Relaxed structures from a DFT study of Ga on Rh's site at the 1/2⟨110⟩ 60° dislocation in Rh (Fm-3m)

They can include metastable forms and reference structures, such as a clean host or a free molecule. Learned potentials proposed many of the starting structures, and made any amorphous part.

The defect in the dipole's cell (GaRh629), relaxed in PBEsol with the first 420 atoms held:
630
Lattice="40.6923 0 -0.6684 1.2043 26.2167 0.6924 0 0 8.0214" pbc="T T T"
Rh 19.523 1.009 -0.283
Rh 39.639 9.877 -0.299
Rh 29.058 0.848 -0.168
Rh 24.29 0.858 -0.246
Rh 25.884 3.016 -0.175
Rh 21.156 3.115 -0.21
Rh 22.783 5.244 -0.15
Rh 38.204 7.618 -0.202
Rh 35.098 9.699 -0.171
Rh 36.579 11.949 -0.233
Rh 33.828 0.95 -0.06
Rh 30.61 3.037 -0.112
Rh 35.337 3.162 -0.056
Rh 27.461 5.187 -0.125
Rh 32.133 5.243 -0.098
Rh 36.815 5.379 -0.078
Rh 33.62 7.463 -0.122
Rh 38.6 1.124 0.007
Rh 40.088 3.338 0.003
Rh 2.021 7.829 0.24
Rh 33.509 24.956 0.602
Rh 0.868 5.543 0.703
Rh 35.343 20.712 0.672
Rh 36.815 22.917 0.705
Rh 38.303 25.131 0.701
Rh 2.701 1.299 0.774
Rh 40.088 20.876 0.786
Rh 41.566 23.092 0.764
Rh 7.524 1.367 0.937
Rh 4.237 3.482 0.891
Rh 40.325 14.306 0.942
Rh 38.699 18.637 0.91
Rh 17.13 1.117 1.041
Rh 12.33 1.321 1.006
Rh 9.119 3.534 1.036
Rh 40.47 7.722 1.049
Rh 38.845 12.043 1.031
Rh 37.264 16.377 1.008
Rh 26.672 0.838 1.121
Rh 21.91 0.917 1.071
Rh 23.523 3.05 1.142
Rh 18.78 3.206 1.115
Rh 13.991 3.427 1.091
Rh 5.761 5.64 1.101
Rh 37.373 9.78 1.11
Rh 35.793 14.118 1.095
Rh 31.446 0.884 1.229
Rh 28.246 3.013 1.191
Rh 25.124 5.201 1.198
Rh 29.797 5.202 1.227
Rh 20.435 5.313 1.179
Rh 34.471 5.305 1.249
Rh 15.682 5.508 1.171
Rh 10.679 5.668 1.161
Rh 31.317 7.41 1.23
Rh 35.918 7.533 1.186
Rh 13.092 7.872 1.235
Rh 32.817 9.634 1.207
Rh 34.31 11.87 1.167
Rh 36.211 1.033 1.312
Rh 32.972 3.09 1.255
Rh 37.709 3.246 1.306
Rh 39.172 5.462 1.281
Rh 8.712 7.89 1.279
Rh 14.644 9.988 1.295
Rh 10.167 10.113 1.344
Rh 4.257 7.856 1.431
Rh 5.706 10.07 1.444
Rh 7.198 12.293 1.428
Rh 11.697 12.292 1.371
Rh 13.247 14.443 1.402
Rh 8.709 14.504 1.432
Rh 2.382 25.305 1.436
Rh 2.685 12.212 1.54
Rh 4.172 14.444 1.496
Rh 1.112 16.556 1.548
Rh 5.676 16.668 1.478
Rh 10.244 16.691 1.451
Rh 2.59 18.792 1.498
Rh 7.199 18.879 1.478
Rh 11.812 18.861 1.483
Rh 4.077 21.012 1.474
Rh 13.427 21.012 1.526
Rh 8.749 21.069 1.501
Rh 5.6 23.218 1.488
Rh 7.151 25.407 1.544
Rh 1.209 9.975 1.613
Rh 15.054 23.141 1.586
Rh 10.326 23.24 1.551
Rh 11.919 25.398 1.622
Rh 16.687 25.248 1.658
Rh 31.1 24.913 1.846
Rh 34.413 22.821 1.972
Rh 35.906 25.035 1.999
Rh 0.304 1.219 2.051
Rh 1.797 3.434 2.077
Rh 37.731 20.793 2.1
Rh 39.194 23.009 2.075
Rh 40.692 25.222 2.07
Rh 5.11 1.342 2.204
Rh 40.986 18.722 2.196
Rh 9.931 1.367 2.315
Rh 6.673 3.512 2.323
Rh 3.327 5.594 2.303
Rh 41.111 12.137 2.288
Rh 39.531 16.474 2.272
Rh 36.434 18.532 2.334
Rh 24.29 0.858 2.428
Rh 19.523 1.009 2.391
Rh 14.732 1.227 2.363
Rh 16.392 3.313 2.441
Rh 11.568 3.517 2.406
Rh 39.639 9.877 2.374
Rh 36.579 11.949 2.441
Rh 38.059 14.212 2.351
Rh 35.003 16.28 2.438
Rh 29.058 0.848 2.506
Rh 25.884 3.016 2.499
Rh 21.156 3.115 2.464
Rh 22.783 5.244 2.524
Rh 27.461 5.187 2.549
Rh 18.073 5.403 2.511
Rh 13.223 5.612 2.504
Rh 8.193 5.663 2.482
Rh 38.204 7.618 2.472
Rh 35.098 9.699 2.502
Rh 33.828 0.95 2.613
Rh 30.61 3.037 2.562
Rh 35.337 3.162 2.617
Rh 32.133 5.243 2.576
Rh 36.815 5.379 2.596
Rh 33.62 7.463 2.552
Rh 15.296 7.746 2.563
Rh 10.905 7.923 2.589
Rh 38.6 1.124 2.681
Rh 40.088 3.338 2.677
Rh 6.492 7.859 2.666
Rh 7.936 10.096 2.723
Rh 12.404 10.082 2.652
Rh 9.446 12.31 2.731
Rh 4.946 12.263 2.812
Rh 6.442 14.485 2.795
Rh 10.978 14.492 2.751
Rh 3.393 16.621 2.843
Rh 7.96 16.694 2.798
Rh 12.528 16.655 2.783
Rh 4.893 18.845 2.82
Rh 9.506 18.885 2.816
Rh 1.739 20.95 2.801
Rh 6.413 21.054 2.822
Rh 3.238 23.165 2.794
Rh 4.764 25.371 2.82
Rh 2.021 7.829 2.913
Rh 3.464 10.04 2.855
Rh 1.901 14.385 2.884
Rh 11.086 21.055 2.852
Rh 7.963 23.243 2.859
Rh 12.687 23.206 2.908
Rh 9.538 25.418 2.928
Rh 14.3 25.339 2.979
Rh 35.343 20.712 3.346
Rh 33.509 24.956 3.276
Rh 2.701 1.299 3.447
Rh 0.868 5.543 3.376
Rh 36.815 22.917 3.379
Rh 41.566 23.092 3.438
Rh 38.303 25.131 3.375
Rh 40.088 20.876 3.459
Rh 7.524 1.367 3.611
Rh 4.237 3.482 3.565
Rh 40.325 14.306 3.616
Rh 38.699 18.637 3.584
Rh 21.91 0.917 3.744
Rh 17.13 1.117 3.714
Rh 12.33 1.321 3.679
Rh 9.119 3.534 3.71
Rh 40.47 7.722 3.722
Rh 38.845 12.043 3.705
Rh 37.264 16.377 3.682
Rh 26.672 0.838 3.795
Rh 23.523 3.05 3.816
Rh 18.78 3.206 3.788
Rh 13.991 3.427 3.765
Rh 15.682 5.508 3.845
Rh 5.761 5.64 3.775
Rh 10.679 5.668 3.835
Rh 37.373 9.78 3.784
Rh 34.31 11.87 3.84
Rh 35.793 14.118 3.769
Rh 31.446 0.884 3.903
Rh 28.247 3.013 3.864
Rh 32.972 3.09 3.929
Rh 25.124 5.201 3.871
Rh 29.797 5.202 3.901
Rh 20.435 5.313 3.852
Rh 34.471 5.305 3.923
Rh 31.317 7.41 3.904
Rh 35.918 7.533 3.86
Rh 13.092 7.872 3.909
Rh 32.817 9.634 3.881
Rh 36.211 1.033 3.985
Rh 37.709 3.246 3.98
Rh 39.172 5.462 3.955
Rh 8.712 7.89 3.953
Rh 14.644 9.988 3.969
Rh 10.167 10.113 4.018
Rh 11.697 12.292 4.044
Rh 4.257 7.856 4.105
Rh 5.706 10.07 4.117
Rh 7.198 12.293 4.102
Rh 13.247 14.443 4.076
Rh 8.709 14.504 4.106
Rh 10.244 16.691 4.125
Rh 4.077 21.012 4.148
Rh 2.382 25.305 4.11
Rh 2.685 12.212 4.213
Rh 4.172 14.444 4.17
Rh 1.112 16.556 4.222
Rh 5.676 16.668 4.152
Rh 2.59 18.792 4.172
Rh 7.199 18.879 4.152
Rh 11.812 18.861 4.156
Rh 13.427 21.012 4.2
Rh 8.749 21.069 4.175
Rh 5.6 23.218 4.161
Rh 10.326 23.24 4.225
Rh 7.151 25.407 4.217
Rh 1.209 9.975 4.286
Rh 15.054 23.141 4.26
Rh 16.687 25.248 4.332
Rh 11.919 25.398 4.295
Rh 31.1 24.913 4.519
Rh 34.413 22.821 4.646
Rh 0.304 1.219 4.725
Rh 39.194 23.009 4.749
Rh 35.906 25.035 4.672
Rh 40.692 25.222 4.744
Rh 1.797 3.434 4.751
Rh 37.731 20.793 4.774
Rh 5.11 1.342 4.877
Rh 39.531 16.474 4.946
Rh 40.986 18.722 4.87
Rh 14.732 1.227 5.036
Rh 9.931 1.367 4.989
Rh 6.672 3.512 4.996
Rh 3.327 5.594 4.977
Rh 39.639 9.877 5.048
Rh 41.111 12.137 4.962
Rh 38.059 14.212 5.025
Rh 36.434 18.532 5.008
Rh 24.29 0.858 5.102
Rh 19.523 1.009 5.065
Rh 21.156 3.115 5.138
Rh 16.392 3.313 5.115
Rh 11.568 3.517 5.079
Rh 38.204 7.618 5.146
Rh 36.579 11.949 5.114
Rh 35.003 16.28 5.112
Rh 29.058 0.848 5.18
Rh 25.884 3.016 5.173
Rh 30.61 3.037 5.236
Rh 22.783 5.244 5.198
Rh 27.461 5.187 5.223
Rh 32.133 5.243 5.25
Rh 18.073 5.403 5.184
Rh 13.223 5.612 5.177
Rh 8.193 5.663 5.156
Rh 33.62 7.463 5.226
Rh 15.296 7.746 5.237
Rh 35.098 9.699 5.176
Rh 33.828 0.95 5.287
Rh 35.337 3.162 5.291
Rh 40.088 3.338 5.35
Rh 36.815 5.379 5.27
Rh 6.492 7.859 5.34
Rh 10.905 7.923 5.263
Rh 12.404 10.082 5.325
Rh 38.6 1.124 5.354
Rh 7.936 10.096 5.397
Rh 9.446 12.31 5.404
Rh 10.978 14.492 5.425
Rh 3.464 10.04 5.529
Rh 4.946 12.263 5.486
Rh 6.442 14.485 5.469
Rh 3.393 16.621 5.517
Rh 7.96 16.694 5.472
Rh 12.528 16.655 5.456
Rh 4.893 18.845 5.494
Rh 9.506 18.885 5.49
Rh 1.739 20.95 5.475
Rh 6.413 21.054 5.496
Rh 11.086 21.055 5.526
Rh 3.238 23.165 5.468
Rh 7.963 23.243 5.533
Rh 4.764 25.371 5.494
Rh 2.021 7.829 5.587
Rh 1.901 14.385 5.557
Rh 12.687 23.206 5.582
Rh 9.538 25.418 5.602
Rh 14.3 25.339 5.653
Rh 33.509 24.956 5.95
Rh 0.868 5.543 6.05
Rh 35.343 20.712 6.02
Rh 38.303 25.131 6.049
Rh 2.701 1.299 6.121
Rh 40.088 20.876 6.133
Rh 36.815 22.917 6.052
Rh 41.566 23.092 6.112
Rh 4.237 3.482 6.239
Rh 7.524 1.367 6.284
Rh 40.325 14.306 6.29
Rh 38.699 18.637 6.258
Rh 21.91 0.917 6.418
Rh 17.13 1.117 6.388
Rh 12.33 1.321 6.353
Rh 13.991 3.427 6.438
Rh 9.119 3.534 6.383
Rh 5.761 5.64 6.449
Rh 40.47 7.722 6.396
Rh 38.845 12.043 6.378
Rh 35.793 14.118 6.442
Rh 37.264 16.377 6.356
Rh 26.672 0.838 6.469
Rh 23.523 3.05 6.489
Rh 28.247 3.013 6.538
Rh 18.78 3.206 6.462
Rh 25.124 5.201 6.545
Rh 20.435 5.313 6.526
Rh 15.682 5.508 6.518
Rh 10.679 5.668 6.509
Rh 35.918 7.533 6.533
Rh 37.373 9.78 6.457
Rh 34.31 11.87 6.514
Rh 31.446 0.884 6.576
Rh 32.972 3.09 6.603
Rh 29.797 5.202 6.575
Rh 34.471 5.305 6.596
Rh 39.172 5.462 6.629
Rh 31.317 7.41 6.577
Rh 8.712 7.89 6.627
Rh 13.092 7.872 6.583
Rh 32.817 9.634 6.554
Rh 14.644 9.988 6.643
Rh 36.211 1.033 6.659
Rh 37.709 3.246 6.654
Rh 10.167 10.113 6.691
Rh 11.697 12.292 6.718
Rh 4.257 7.856 6.778
Rh 5.706 10.071 6.791
Rh 7.198 12.293 6.775
Rh 4.172 14.444 6.843
Rh 13.247 14.443 6.75
Rh 8.709 14.504 6.78
Rh 5.676 16.668 6.826
Rh 10.244 16.691 6.799
Rh 2.59 18.792 6.846
Rh 7.199 18.879 6.826
Rh 11.812 18.861 6.83
Rh 4.077 21.012 6.821
Rh 8.749 21.069 6.848
Rh 5.6 23.218 6.835
Rh 2.382 25.305 6.784
Rh 2.685 12.212 6.887
Rh 1.112 16.556 6.895
Rh 13.427 21.012 6.874
Rh 15.054 23.141 6.934
Rh 10.326 23.24 6.898
Rh 7.151 25.407 6.891
Rh 1.209 9.975 6.96
Rh 16.687 25.248 7.006
Rh 11.919 25.398 6.969
Rh 31.1 24.913 7.193
Rh 34.413 22.821 7.319
Rh 35.906 25.035 7.346
Rh 0.304 1.219 7.398
Rh 1.797 3.434 7.424
Rh 37.731 20.793 7.447
Rh 39.194 23.009 7.422
Rh 40.692 25.222 7.417
Rh 40.986 18.722 7.544
Rh 5.11 1.342 7.551
Rh 41.111 12.137 7.635
Rh 39.531 16.474 7.62
Rh 14.732 1.227 7.71
Rh 9.931 1.367 7.662
Rh 6.672 3.512 7.67
Rh 3.327 5.594 7.651
Rh 38.059 14.212 7.698
Rh 36.434 18.532 7.681
Rh 16.392 3.313 7.788
Rh 11.568 3.517 7.753
Rh 8.193 5.663 7.829
Rh 35.003 16.28 7.785
Rh 18.073 5.403 7.858
Rh 13.223 5.612 7.851
Rh 15.296 7.746 7.911
Rh 10.905 7.924 7.936
Rh 6.492 7.859 8.014
Rh 12.404 10.082 7.999
Rh 7.936 10.096 8.07
Rh 9.446 12.31 8.078
Rh 6.442 14.485 8.143
Rh 10.978 14.492 8.1
Rh 7.96 16.694 8.146
Rh 12.528 16.655 8.131
Rh 1.739 20.95 8.149
Rh 3.238 23.165 8.142
Rh 3.464 10.04 8.202
Rh 4.946 12.263 8.16
Rh 1.901 14.385 8.232
Rh 3.393 16.621 8.191
Rh 4.893 18.845 8.168
Rh 9.506 18.885 8.164
Rh 6.413 21.054 8.171
Rh 11.086 21.055 8.2
Rh 7.963 23.243 8.207
Rh 4.764 25.371 8.168
Rh 12.687 23.206 8.256
Rh 14.3 25.339 8.327
Rh 9.538 25.418 8.276
Rh 33.526 14.043 -0.163
Rh 24.398 7.394 -0.108
Rh 29.011 7.377 -0.103
Rh 19.805 7.524 -0.114
Rh 25.967 9.561 -0.078
Rh 30.535 9.587 -0.103
Rh 21.406 9.662 -0.066
Rh 27.501 11.752 -0.058
Rh 32.039 11.811 -0.12
Rh 29.011 13.964 -0.052
Rh 22.965 11.812 -0.029
Rh 24.513 13.961 0
Rh 26.034 16.141 0.026
Rh 27.5 18.364 0.096
Rh 23.119 18.406 0.153
Rh 25.531 20.589 0.217
Rh 30.447 20.615 0.274
Rh 27.093 22.721 0.34
Rh 22.218 22.833 0.286
Rh 23.881 24.935 0.371
Rh 28.687 24.889 0.439
Rh 31.972 22.773 0.484
Rh 34.19 18.426 1.138
Rh 22.096 7.446 1.226
Rh 26.704 7.371 1.234
Rh 17.535 7.624 1.223
Rh 31.266 13.992 1.237
Rh 32.744 16.215 1.197
Rh 23.682 9.596 1.265
Rh 28.252 9.56 1.25
Rh 19.139 9.757 1.275
Rh 25.235 11.755 1.296
Rh 29.77 11.77 1.253
Rh 20.702 11.897 1.318
Rh 16.198 12.117 1.34
Rh 26.761 13.947 1.32
Rh 28.276 16.159 1.325
Rh 22.264 14.038 1.357
Rh 17.765 14.252 1.382
Rh 23.807 16.177 1.398
Rh 19.324 16.388 1.43
Rh 14.808 16.589 1.444
Rh 29.72 18.4 1.384
Rh 25.306 18.326 1.458
Rh 20.913 18.509 1.494
Rh 16.405 18.732 1.49
Rh 18.138 20.853 1.539
Rh 28.013 20.59 1.569
Rh 22.984 20.656 1.554
Rh 24.645 22.741 1.645
Rh 19.818 22.944 1.61
Rh 32.883 20.661 1.745
Rh 29.535 22.743 1.726
Rh 26.28 24.888 1.735
Rh 21.478 25.03 1.688
Rh 33.526 14.042 2.511
Rh 24.398 7.394 2.566
Rh 29.012 7.377 2.571
Rh 19.806 7.524 2.561
Rh 25.965 9.571 2.597
Rh 30.535 9.587 2.571
Rh 21.406 9.666 2.607
Rh 16.886 9.868 2.619
Rh 27.505 11.75 2.615
Rh 22.966 11.814 2.645
Rh 32.039 11.811 2.554
Rh 29.014 13.959 2.62
Rh 30.494 16.185 2.608
Rh 31.953 18.398 2.619
Rh 18.447 12.002 2.666
Rh 13.949 12.223 2.691
Rh 24.516 13.964 2.676
Rh 20.014 14.141 2.709
Rh 15.512 14.361 2.73
Rh 26.043 16.139 2.705
Rh 21.57 16.273 2.755
Rh 17.084 16.498 2.775
Rh 23.118 18.389 2.817
Rh 27.5 18.36 2.77
Rh 18.674 18.635 2.829
Rh 14.115 18.808 2.824
Rh 25.521 20.584 2.889
Rh 30.448 20.615 2.948
Rh 20.527 20.75 2.881
Rh 15.776 20.943 2.872
Rh 17.43 23.051 2.936
Rh 27.089 22.719 3.014
Rh 22.226 22.825 2.96
Rh 23.88 24.934 3.044
Rh 19.08 25.139 3.01
Rh 28.685 24.888 3.113
Rh 31.972 22.773 3.158
Rh 34.189 18.426 3.811
Rh 22.096 7.446 3.9
Rh 26.704 7.372 3.906
Rh 17.535 7.624 3.897
Rh 23.681 9.597 3.94
Rh 28.252 9.561 3.924
Rh 19.139 9.757 3.947
Rh 29.769 11.77 3.928
Rh 31.265 13.991 3.911
Rh 32.744 16.215 3.868
Rh 25.236 11.753 3.965
Rh 20.701 11.897 3.994
Rh 16.197 12.117 4.014
Rh 26.764 13.945 3.987
Rh 22.264 14.037 4.032
Rh 28.278 16.159 3.999
Rh 17.765 14.252 4.058
Rh 23.81 16.171 4.07
Rh 19.325 16.388 4.106
Rh 14.808 16.589 4.115
Rh 25.305 18.328 4.139
Rh 29.718 18.4 4.06
Rh 20.918 18.509 4.159
Rh 16.405 18.732 4.164
Rh 22.973 20.649 4.224
Rh 28.013 20.591 4.242
Rh 18.137 20.853 4.215
Rh 24.642 22.738 4.319
Rh 19.818 22.944 4.284
Rh 32.883 20.661 4.419
Rh 29.536 22.743 4.4
Rh 26.278 24.888 4.409
Rh 21.478 25.03 4.361
Rh 24.398 7.394 5.241
Rh 29.011 7.377 5.245
Rh 19.805 7.523 5.234
Rh 30.535 9.587 5.245
Rh 32.039 11.811 5.227
Rh 33.525 14.043 5.184
Rh 25.967 9.561 5.271
Rh 21.405 9.663 5.279
Rh 16.887 9.868 5.293
Rh 22.965 11.81 5.319
Rh 27.501 11.752 5.29
Rh 18.445 12.003 5.339
Rh 24.518 13.947 5.342
Rh 29.011 13.963 5.295
Rh 30.506 16.185 5.281
Rh 31.954 18.4 5.293
Rh 13.949 12.223 5.365
Rh 20.016 14.14 5.384
Rh 15.511 14.36 5.404
Rh 26.035 16.138 5.383
Rh 21.579 16.271 5.435
Rh 17.072 16.499 5.45
Rh 27.498 18.363 5.446
Rh 23.127 18.39 5.498
Rh 18.679 18.631 5.501
Rh 14.115 18.808 5.497
Rh 15.774 20.943 5.546
Rh 25.529 20.591 5.561
Rh 30.447 20.615 5.621
Rh 20.529 20.747 5.554
Rh 22.216 22.832 5.636
Rh 17.43 23.05 5.61
Rh 27.093 22.722 5.688
Rh 23.88 24.935 5.719
Rh 19.08 25.14 5.683
Rh 31.972 22.773 5.831
Rh 28.686 24.889 5.786
Rh 32.746 16.215 6.543
Rh 34.19 18.426 6.485
Rh 22.096 7.446 6.573
Rh 26.705 7.37 6.581
Rh 17.536 7.625 6.571
Rh 23.682 9.601 6.614
Rh 28.251 9.561 6.598
Rh 19.142 9.762 6.622
Rh 25.232 11.76 6.644
Rh 29.769 11.771 6.601
Rh 31.265 13.992 6.585
Rh 20.698 11.889 6.666
Rh 16.198 12.118 6.688
Rh 26.761 13.947 6.666
Rh 22.262 14.025 6.704
Rh 17.767 14.255 6.73
Ga 23.808 16.157 6.744
Rh 28.271 16.161 6.674
Rh 29.717 18.397 6.732
Rh 19.33 16.386 6.779
Rh 14.806 16.589 6.79
Rh 25.301 18.332 6.81
Rh 20.92 18.509 6.835
Rh 16.406 18.732 6.837
Rh 22.997 20.648 6.895
Rh 28.014 20.593 6.915
Rh 18.138 20.853 6.888
Rh 24.644 22.74 6.993
Rh 19.818 22.943 6.958
Rh 21.478 25.03 7.035
Rh 32.883 20.661 7.093
Rh 29.538 22.743 7.074
Rh 26.28 24.888 7.082
Rh 16.887 9.868 7.966
Rh 18.446 12.003 8.014
Rh 13.949 12.223 8.038
Rh 30.506 16.185 7.953
Rh 31.953 18.4 7.967
Rh 20.016 14.141 8.055
Rh 15.511 14.359 8.077
Rh 21.58 16.274 8.099
Rh 17.072 16.499 8.122
Rh 18.678 18.631 8.175
Rh 14.115 18.808 8.171
Rh 20.53 20.747 8.228
Rh 15.775 20.943 8.219
Rh 17.43 23.05 8.283
Rh 19.08 25.139 8.357
